Relaxed structures from a DFT study of these cases:
- Sn in place of one Rh atom in the top plane of the Rh(100) surface
- Sn in place of one Rh atom 1.8 Å below the Rh(100) surface
- Sn in place of one Rh atom 3.7 Å below the Rh(100) surface

They can include metastable forms, forms that only their symmetry keeps from distorting, and reference structures, such as a clean host or a free molecule. Many lattices were held, and may come from another functional. Learned potentials proposed many of the starting structures, and made any amorphous part.

A slab (47 Rh and 1 Sn atoms), relaxed in rev-vdW-DF2 with the first 16 atoms held:
48
Lattice="7.6136 0 0 0 7.6136 0 0 0 23" pbc="T T F"
Rh 1.903 0 5.5
Rh 5.71 0 5.5
Rh 0 1.903 5.5
Rh 3.807 1.903 5.5
Rh 1.903 3.807 5.5
Rh 5.71 3.807 5.5
Rh 0 5.71 5.5
Rh 3.807 5.71 5.5
Rh 0 0 7.403
Rh 3.807 0 7.403
Rh 1.903 1.903 7.403
Rh 5.71 1.903 7.403
Rh 0 3.807 7.403
Rh 3.807 3.807 7.403
Rh 1.903 5.71 7.403
Rh 5.71 5.71 7.403
Rh 1.903 0.005 9.3
Rh 5.71 0.006 9.295
Rh 3.813 1.903 9.295
Rh 7.608 1.903 9.295
Rh 1.903 3.801 9.3
Rh 5.71 3.801 9.295
Rh 3.812 5.71 9.3
Rh 7.608 5.71 9.3
Rh 1.904 1.904 11.197
Rh 5.71 1.904 11.224
Rh 0.006 3.813 11.215
Rh 3.801 3.813 11.215
Rh 1.904 5.71 11.232
Rh 5.71 5.71 11.197
Rh 0.006 7.607 11.215
Rh 3.801 7.607 11.215
Rh 0.007 1.903 13.103
Rh 3.8 1.903 13.103
Rh 1.904 3.808 13.127
Rh 5.71 3.814 13.103
Rh 0.002 5.71 13.128
Rh 3.806 5.71 13.127
Rh 1.904 7.612 13.127
Rh 5.71 7.607 13.103
Rh 1.904 1.903 14.941
Rh 5.71 1.903 14.942
Rh 5.71 5.71 14.941
Rh 3.838 0.031 14.956
Rh 7.582 0.032 14.956
Rh 3.838 3.775 14.956
Rh 7.582 3.775 14.956
Sn 1.904 5.71 15.359

A slab (47 Rh and 1 Sn atoms), relaxed in rev-vdW-DF2 with the first 16 atoms held:
48
Lattice="7.6136 0 0 0 7.6136 0 0 0 23" pbc="T T F"
Rh 1.903 0 5.5
Rh 5.71 0 5.5
Rh 0 1.903 5.5
Rh 3.807 1.903 5.5
Rh 1.903 3.807 5.5
Rh 5.71 3.807 5.5
Rh 0 5.71 5.5
Rh 3.807 5.71 5.5
Rh 0 0 7.403
Rh 3.807 0 7.403
Rh 1.903 1.903 7.403
Rh 5.71 1.903 7.403
Rh 0 3.807 7.403
Rh 3.807 3.807 7.403
Rh 1.903 5.71 7.403
Rh 5.71 5.71 7.403
Rh 0 1.903 9.303
Rh 3.807 1.903 9.28
Rh 1.906 3.809 9.298
Rh 5.708 3.809 9.298
Rh 0 5.71 9.28
Rh 3.807 5.71 9.3
Rh 1.906 7.611 9.298
Rh 5.708 7.611 9.298
Rh 1.933 1.903 11.198
Rh 5.681 1.903 11.198
Rh 0 3.836 11.198
Rh 3.807 3.812 11.227
Rh 1.909 5.71 11.226
Rh 5.705 5.71 11.226
Rh 0 7.584 11.198
Rh 3.807 7.608 11.226
Rh 3.807 1.903 13.143
Rh 1.925 3.829 13.143
Rh 5.688 3.829 13.143
Rh 0 5.71 13.143
Rh 1.925 7.592 13.143
Rh 5.688 7.592 13.143
Sn 0 1.903 13.166
Rh 3.807 5.71 13.154
Rh 1.945 1.903 15.031
Rh 5.669 1.903 15.031
Rh 0 3.848 15.031
Rh 3.807 3.812 14.987
Rh 1.909 5.71 14.987
Rh 5.705 5.71 14.987
Rh 0 7.573 15.031
Rh 3.807 7.608 14.987

A slab (47 Rh and 1 Sn atoms), relaxed in rev-vdW-DF2 with the first 16 atoms held:
48
Lattice="7.6136 0 0 0 7.6136 0 0 0 23" pbc="T T F"
Rh 1.903 0 5.5
Rh 5.71 0 5.5
Rh 0 1.903 5.5
Rh 3.807 1.903 5.5
Rh 1.903 3.807 5.5
Rh 5.71 3.807 5.5
Rh 0 5.71 5.5
Rh 3.807 5.71 5.5
Rh 0 0 7.403
Rh 3.807 0 7.403
Rh 1.903 1.903 7.403
Rh 5.71 1.903 7.403
Rh 0 3.807 7.403
Rh 3.807 3.807 7.403
Rh 1.903 5.71 7.403
Rh 5.71 5.71 7.403
Rh 1.904 0 9.305
Rh 5.71 0 9.305
Rh 0 1.874 9.286
Rh 3.807 1.903 9.305
Rh 1.932 3.807 9.286
Rh 5.681 3.807 9.286
Rh 0 5.739 9.286
Rh 3.807 5.711 9.305
Rh 0 0 11.247
Rh 1.943 1.864 11.246
Rh 5.671 1.864 11.246
Sn 0 3.807 11.235
Rh 3.807 3.807 11.247
Rh 1.943 5.749 11.246
Rh 5.671 5.749 11.246
Rh 3.807 0 11.261
Rh 1.9 0 13.178
Rh 5.714 0 13.178
Rh 0 1.89 13.206
Rh 3.807 1.907 13.178
Rh 1.917 3.807 13.206
Rh 5.696 3.807 13.206
Rh 0 5.724 13.206
Rh 3.807 5.707 13.178
Rh 0 0 15.031
Rh 3.807 0 15
Rh 1.911 1.896 15.02
Rh 5.703 1.896 15.02
Rh 0 3.807 15.013
Rh 3.807 3.807 15.031
Rh 1.911 5.718 15.02
Rh 5.703 5.718 15.02
